Relaxed structures: Fm-3m NaBr(100) on Amm2 KNbO3(100)

2 cells of NaBr(100) on 2 of KNbO3(100), with [010] along [010]; the film is strained by −3.2% and −3.5% in the plane and +1.4% along its normal. The learned potential PET-MAD placed the film on the substrate, for up to three pairs of terminations. DFT then relaxed up to 6 Å on each side of the interface, with the rest of the substrate held and the rest of the film rigid, and the same atoms of each slab alone.

The interface (14 Br, 10 K, 14 Na, 10 Nb and 30 O atoms), relaxed in r2SCAN+rVV10:
78
Lattice="-4.0121 4.025 0 -4.038 -4.025 0 0 0 56" pbc="T T F"
K -3.964 0.061 7.482
O -5.939 2.098 7.579
Nb -2.054 -2.048 9.333
O -4.005 -1.91 9.454
O -5.933 0.022 9.458
O -1.949 0.147 9.473
O -3.867 2.069 9.474
Nb -2.005 2.011 9.745
K -8.046 0.001 11.54
O -5.977 -1.949 11.587
K -4.016 0.008 11.567
O -5.964 2.078 11.644
Nb -2.086 -2.08 13.587
O -3.967 -1.966 13.587
O -5.991 0.064 13.587
O -1.966 0.064 13.587
Nb -2.074 1.945 13.587
O -3.954 2.059 13.587
O -5.982 -1.951 15.57
O -1.957 -1.951 15.57
K -4.038 -0.013 15.57
K -0.013 -0.013 15.57
Nb -2.086 -2.08 17.553
O -3.967 -1.966 17.553
O -5.991 0.064 17.553
O -1.966 0.064 17.553
Nb -2.074 1.945 17.553
O -3.954 2.059 17.553
O -5.982 -1.951 19.535
O -1.957 -1.951 19.535
K -4.038 -0.013 19.535
K -0.013 -0.013 19.535
Nb -2.086 -2.08 21.518
O -3.967 -1.966 21.518
O -5.991 0.064 21.518
O -1.966 0.064 21.518
Nb -2.074 1.945 21.518
O -3.954 2.059 21.518
K -4.034 -4.021 23.53
O -5.98 -1.949 23.483
O -5.971 2.072 23.517
K -4.027 -0.003 23.562
Nb -6.035 2.008 25.356
O -3.89 -1.953 25.61
O -1.912 0.026 25.625
O -5.977 0.14 25.61
O -3.991 2.112 25.626
Nb -2.041 1.976 25.734
O -5.956 -1.928 27.509
K -7.997 0.051 27.511
Na -5.889 -1.878 29.861
Br -3.865 0.125 30.283
Br -7.895 0.129 30.603
Na -5.874 2.134 30.803
Na -3.868 0.121 33.433
Br -5.888 -1.89 33.477
Na -7.895 0.122 33.59
Br -5.875 2.134 33.602
Na -5.887 -1.89 36.528
Br -7.893 0.122 36.528
Br -3.868 0.122 36.528
Na -5.874 2.135 36.528
Br -5.887 -1.89 39.514
Na -7.893 0.122 39.514
Na -3.868 0.122 39.514
Br -5.874 2.135 39.514
Na -5.887 -1.89 42.5
Br -7.893 0.122 42.5
Br -3.868 0.122 42.5
Na -5.874 2.135 42.5
Br -5.883 -1.892 45.466
Na -7.886 0.123 45.508
Na -3.861 0.123 45.508
Br -5.87 2.133 45.466
Na -5.883 -1.893 48.396
Na -5.87 2.132 48.396
Br -7.889 0.118 48.549
Br -3.864 0.118 48.549

The strained slab of Fm-3m NaBr(100) alone (14 Br and 14 Na atoms), relaxed in r2SCAN+rVV10:
28
Lattice="-4.0121 4.025 0 -4.038 -4.025 0 0 0 32" pbc="T T F"
Br -7.891 0.114 6.969
Br -3.867 0.114 6.976
Na -5.885 -1.898 7.133
Na -5.873 2.128 7.139
Br -5.889 -1.899 10.048
Na -7.894 0.115 9.993
Na -3.871 0.115 9.986
Br -5.876 2.127 10.048
Na -5.89 -1.896 13.009
Br -7.896 0.117 13.009
Br -3.871 0.117 13.009
Na -5.877 2.129 13.009
Br -5.89 -1.896 15.996
Na -7.896 0.117 15.996
Na -3.871 0.117 15.996
Br -5.877 2.129 15.996
Na -5.89 -1.896 18.982
Br -7.896 0.117 18.982
Br -3.871 0.117 18.982
Na -5.877 2.129 18.982
Br -5.887 -1.898 21.947
Br -5.874 2.128 21.947
Na -7.89 0.118 21.99
Na -3.865 0.118 21.99
Na -5.887 -1.898 24.878
Na -5.873 2.127 24.878
Br -7.893 0.113 25.031
Br -3.868 0.113 25.031
